Crystal record: Ta2NbWAl2 (Fmm2)

Ta2NbWAl2 was modelled from Ta2NbWCo2 (Fmm2; itself a constructed crystal) by replacing Co by Al.

The geometry is from PBEsol (420 eV cutoff) under symmetry constraints. Values from the hybrid HSE06 follow a separate relaxation.

Computing times, on virtual CPUs of a shared AMD EPYC server
Method | k-points | One run
PBEsol | 10×10×10 | 60 s on 1 CPU
r2SCAN | 10×10×10 | 1.9 min on 1 CPU
HSE06 | 8×8×8 | 47 s on 6 CPUs
One run is the wall time to compute the 6-atom cell from scratch, at fixed geometry with those k-points, plus any analysis of its bands, orbitals and charges, which differs between methods.

The plasma energy is the unscreened one, from the bands' slopes on the Fermi surface, which was sampled on a fine grid of its own, and not on the k-mesh. It is not the plasmon's energy, which is shifted by transitions between bands. Among metals that have been measured, Drude fits to optical data mostly come within 10% of such values for simple and noble metals. They are up to about 40% lower for transition metals and their compounds, and lower still for strongly correlated ones. The mean over directions is a root mean square. Spin-orbit coupling can matter with Ta and W: in tests on metals with 5d elements, it lowered the plasma energy by 5% typically and 17% at most. The resistivity is only the part that phonons cause in a perfect, ordered crystal, by the Boltzmann equation with harmonic phonons and no thermal expansion. In tests, half of 74 compounds measured 1.1 to 2 times r2SCAN's value, or 1.2 to 2.1 times PBEsol's, in part from their defects. A quarter measured more, carbides often several times as much, and a few about a third less than was computed. Spin-orbit coupling is left out, and can matter with Ta or W: in tests with Ta, W, Re, Ir and Pt, leaving it out put the resistivity 4 to 36% low. With a mean free path under about 3 nm a real metal's resistivity begins to saturate. That is left out, and may be why PBEsol puts titanium's and vanadium's about 25% high. The mean over directions is the inverse of the mean conductivity, and is near a polycrystal's value. HSE06 tends to make a metal's bands too wide and its moments too large, so a GGA is often nearer to measurement.

The crystal is orthorhombic (Fmm2). Its primitive cell in JSON:
{"lattice_angstrom": [[0.0, 4.3656, 4.4362], [2.5428, 0.0, 4.4362], [2.5428, 4.3656, 0.0]], "species": ["Al", "Al", "Nb", "Ta", "Ta", "W"], "fractional": [[0.2485, 0.2485, 0.2515], [0.7485, 0.7485, 0.7515], [0.3483, 0.3483, 0.6517], [0.158, 0.8401, 0.1599], [0.8401, 0.158, 0.842], [0.6583, 0.6583, 0.3417]]}

Method | Formation energy (eV/atom) | Volume per atom (Å³) | Resistivity from phonons at 300 K (mean over directions), in μΩ cm | Drude plasma energy (mean over directions), in eV
PBEsol | −0.039 | 16.42 | 71.3 | 3.80
HSE06 | −0.105 | 16.58 | n/a | n/a

It has no band gap in PBEsol, and the states at the Fermi level are mainly Ta d, W d and Nb d. It has none in HSE06 either.

At 0 K, PBEsol finds no imaginary vibration in a supercell of 384 atoms.